Relaxed structures: P212121 BaSiO3(001) on P42/mnm SnO2(100)

3 cells of BaSiO3(001) on 5 of SnO2(100), with [100] along [010]; the film is strained by +4.0% and −4.2% in the plane and +0.6% along its normal. The learned potential PET-MAD placed the film on the substrate, for up to three pairs of terminations. DFT then relaxed up to 6 Å on each side of the interface, with the rest of the substrate held and the rest of the film rigid, and the same atoms of each slab alone.

The interface (18 Ba, 134 O, 18 Si and 40 Sn atoms), relaxed in r2SCAN+rVV10:
210
Lattice="0 4.7519 0 -16.0241 0 0 0 0 50.4" pbc="T T F"
O -12.82 1.725 6.881
O -9.615 1.725 6.881
O -6.41 1.725 6.881
O -3.206 1.725 6.881
O -0.001 1.725 6.881
Sn -14.423 2.321 7.916
Sn -11.218 2.321 7.916
Sn -8.013 2.321 7.916
Sn -4.808 2.321 7.916
Sn -1.603 2.321 7.916
O -12.819 3.425 8.775
O -9.614 3.425 8.775
O -6.41 3.425 8.775
O -3.205 3.425 8.775
O 0 3.425 8.775
O -14.423 0.973 9.433
O -11.218 0.973 9.433
O -8.013 0.973 9.433
O -4.809 0.973 9.433
O -1.604 0.973 9.433
Sn -12.821 0.005 10.317
Sn -9.616 0.005 10.317
Sn -6.411 0.005 10.317
Sn -3.206 0.005 10.317
Sn -0.001 0.005 10.317
O -14.423 3.822 11.225
O -11.218 3.822 11.225
O -8.013 3.822 11.225
O -4.809 3.822 11.225
O -1.604 3.822 11.225
O -12.819 1.451 11.776
O -9.614 1.451 11.776
O -6.41 1.451 11.776
O -3.205 1.451 11.776
O 0 1.451 11.776
Sn -14.422 2.376 12.689
Sn -11.217 2.376 12.689
Sn -8.012 2.376 12.689
Sn -4.807 2.376 12.689
Sn -1.602 2.376 12.689
O -12.819 3.3 13.613
O -9.614 3.3 13.613
O -6.41 3.3 13.613
O -3.205 3.3 13.613
O 0 3.3 13.613
O -14.422 0.923 14.142
O -11.217 0.923 14.142
O -8.012 0.923 14.142
O -4.807 0.923 14.142
O -1.602 0.923 14.142
Sn -12.819 0 15.065
Sn -9.614 0 15.065
Sn -6.41 0 15.065
Sn -3.205 0 15.065
Sn 0 0 15.065
O -14.422 3.828 15.989
O -11.217 3.828 15.989
O -8.012 3.828 15.989
O -4.807 3.828 15.989
O -1.602 3.828 15.989
O -12.819 1.452 16.518
O -9.614 1.452 16.518
O -6.41 1.452 16.518
O -3.205 1.452 16.518
O 0 1.452 16.518
Sn -14.422 2.376 17.441
Sn -11.217 2.376 17.441
Sn -8.012 2.376 17.441
Sn -4.807 2.376 17.441
Sn -1.602 2.376 17.441
O -12.819 3.3 18.365
O -9.614 3.3 18.365
O -6.41 3.3 18.365
O -3.205 3.3 18.365
O 0 3.3 18.365
O -14.422 0.923 18.894
O -11.217 0.923 18.894
O -8.012 0.923 18.894
O -4.807 0.923 18.894
O -1.602 0.923 18.894
Sn -12.819 0 19.817
Sn -9.614 0 19.817
Sn -6.41 0 19.817
Sn -3.205 0 19.817
Sn 0 0 19.817
O -14.433 3.796 20.689
O -11.207 3.793 20.684
O -8.021 3.794 20.672
O -4.798 3.8 20.683
O -1.602 3.807 20.738
O -12.819 1.382 21.334
O -9.622 1.414 21.301
O -6.409 1.383 21.326
O -3.168 1.427 21.333
O -0.033 1.427 21.333
Sn -8.039 2.393 22.149
Sn -14.457 2.374 22.172
Sn -11.197 2.399 22.182
Sn -4.765 2.393 22.158
Sn -1.598 2.428 22.308
O -12.83 3.394 22.875
O -6.416 3.389 22.862
O -9.6 3.43 23.03
O -15.99 3.414 23.102
O -3.229 3.431 23.086
O -14.421 1.084 23.795
O -11.213 1.118 23.792
O -8.029 1.129 23.771
O -4.821 1.114 23.756
O -1.583 1.116 23.922
Sn -6.426 4.713 24.31
Sn -12.816 4.684 24.366
Sn -9.607 0.003 24.679
Sn -3.262 0.02 24.71
Sn -15.948 4.713 24.744
O -11.269 3.784 25.264
O -4.979 3.808 25.337
O -14.235 3.743 25.403
O -1.62 3.843 25.441
O -7.916 3.866 25.373
O -9.716 0.931 26.563
O -3.661 1.016 26.558
O -15.625 0.766 26.75
Ba -6.483 2.789 27.21
Ba -12.086 2.817 27.356
Ba -1.268 2.651 27.543
O -13.069 0.523 27.838
Si -8.997 0.381 27.901
Si -14.655 0.337 27.977
Si -3.521 0.363 28.026
O -7.403 0.513 28.002
O -9.354 3.549 28.253
O -4.077 3.579 28.273
O -1.986 0.329 28.445
O -14.866 3.516 28.472
O -9.643 1.168 29.229
O -4.378 1.208 29.169
O -15.105 1.152 29.37
Si -9.729 2.777 29.69
Si -4.445 2.787 29.711
Si -15.096 2.727 29.935
O -11.273 3.037 29.998
O -5.979 3.042 30.047
O -0.521 3.009 30.523
Ba -12.389 0.577 30.69
Ba -7.077 0.595 30.695
Ba -1.8 0.575 30.926
O -3.414 3.03 30.901
O -8.726 3.054 30.902
O -13.898 2.953 30.968
O -11.155 0.662 33.052
O -5.813 0.662 33.052
O -0.472 0.662 33.052
Ba -14.853 3.117 33.419
Ba -9.512 3.117 33.419
Ba -4.17 3.117 33.419
O -13.695 0.679 34.03
O -8.354 0.679 34.03
O -3.013 0.679 34.03
Si -12.145 0.97 34.262
Si -6.804 0.97 34.262
Si -1.462 0.97 34.262
O -12.073 2.598 34.66
O -6.731 2.598 34.66
O -1.39 2.598 34.66
O -11.658 0.22 35.676
O -6.317 0.22 35.676
O -0.976 0.22 35.676
Si -11.592 3.342 36.078
Si -6.251 3.342 36.078
Si -0.91 3.342 36.078
O -15.396 2.995 36.319
O -10.055 2.995 36.319
O -4.713 2.995 36.319
Ba -14.226 0.713 36.933
Ba -8.884 0.713 36.933
Ba -3.543 0.713 36.933
O -12.593 3.091 37.292
O -7.252 3.091 37.292
O -1.91 3.091 37.292
O -15.233 0.638 39.311
O -9.892 0.638 39.311
O -4.55 0.638 39.311
Ba -11.568 2.926 39.694
Ba -6.227 2.926 39.694
Ba -0.885 2.926 39.694
O -12.713 0.629 40.401
O -7.372 0.629 40.401
O -2.03 0.629 40.401
Si -14.281 0.323 40.55
Si -8.94 0.323 40.55
Si -3.599 0.323 40.55
O -14.383 3.443 40.896
O -9.041 3.443 40.896
O -3.7 3.443 40.896
O -14.789 1.068 41.955
O -9.447 1.068 41.955
O -4.106 1.068 41.955
Si -14.817 2.716 42.362
Si -9.475 2.716 42.362
Si -4.134 2.716 42.362
O -11.028 3.027 42.571
O -5.687 3.027 42.571
O -0.346 3.027 42.571
Ba -12.226 0.556 43.143
Ba -6.885 0.556 43.143
Ba -1.544 0.556 43.143
O -13.743 2.998 43.484
O -8.401 2.998 43.484
O -3.06 2.998 43.484

The strained slab of P212121 BaSiO3(001) alone (18 Ba, 54 O and 18 Si atoms), relaxed in r2SCAN+rVV10:
90
Lattice="0 4.7519 0 -16.0241 0 0 0 0 30.24" pbc="T T F"
O -15.383 0.648 6.8
O -10.042 0.645 6.799
O -4.699 0.647 6.798
Ba -11.585 2.946 7.159
Ba -6.243 2.945 7.158
Ba -0.902 2.944 7.16
O -12.764 0.664 7.739
O -7.423 0.664 7.736
O -2.081 0.663 7.741
Si -14.323 0.359 7.934
Si -8.98 0.358 7.932
Si -3.639 0.358 7.934
O -14.364 3.462 8.332
O -9.02 3.46 8.331
O -3.681 3.461 8.332
O -14.759 1.083 9.397
O -9.417 1.082 9.395
O -4.078 1.082 9.396
Si -14.869 2.718 9.741
Si -9.527 2.716 9.739
Si -4.187 2.717 9.74
O -11.098 3.016 9.879
O -5.758 3.016 9.882
O -0.415 3.017 9.884
Ba -12.241 0.563 10.597
Ba -6.901 0.563 10.597
Ba -1.56 0.564 10.598
O -13.915 3.041 10.977
O -8.576 3.039 10.977
O -3.234 3.039 10.977
O -11.21 0.674 13.001
O -5.869 0.674 13.001
O -0.527 0.674 13.001
Ba -14.909 3.13 13.368
Ba -9.567 3.13 13.368
Ba -4.226 3.13 13.368
O -13.751 0.691 13.979
O -8.41 0.691 13.979
O -3.068 0.691 13.979
Si -12.201 0.982 14.211
Si -6.859 0.982 14.211
Si -1.518 0.982 14.211
O -12.129 2.611 14.609
O -6.787 2.611 14.609
O -1.446 2.611 14.609
O -11.714 0.233 15.625
O -6.373 0.233 15.625
O -1.031 0.233 15.625
Si -11.648 3.354 16.027
Si -6.307 3.354 16.027
Si -0.965 3.354 16.027
O -15.452 3.007 16.268
O -10.11 3.007 16.268
O -4.769 3.007 16.268
Ba -14.281 0.725 16.882
Ba -8.94 0.725 16.882
Ba -3.599 0.725 16.882
O -12.649 3.103 17.241
O -7.307 3.103 17.241
O -1.966 3.103 17.241
O -15.289 0.65 19.26
O -9.947 0.65 19.26
O -4.606 0.65 19.26
Ba -11.624 2.938 19.643
Ba -6.282 2.938 19.643
Ba -0.941 2.938 19.643
O -12.768 0.641 20.35
O -7.427 0.641 20.35
O -2.086 0.641 20.35
Si -14.337 0.336 20.499
Si -8.996 0.336 20.499
Si -3.654 0.336 20.499
O -14.438 3.455 20.845
O -9.097 3.455 20.845
O -3.756 3.455 20.845
O -14.844 1.081 21.904
O -9.503 1.081 21.904
O -4.162 1.081 21.904
Si -14.872 2.728 22.311
Si -9.531 2.728 22.311
Si -4.19 2.728 22.311
O -11.084 3.039 22.52
O -5.743 3.039 22.52
O -0.401 3.039 22.52
Ba -12.282 0.569 23.092
Ba -6.941 0.569 23.092
Ba -1.599 0.569 23.092
O -13.798 3.01 23.433
O -8.457 3.01 23.433
O -3.115 3.01 23.433
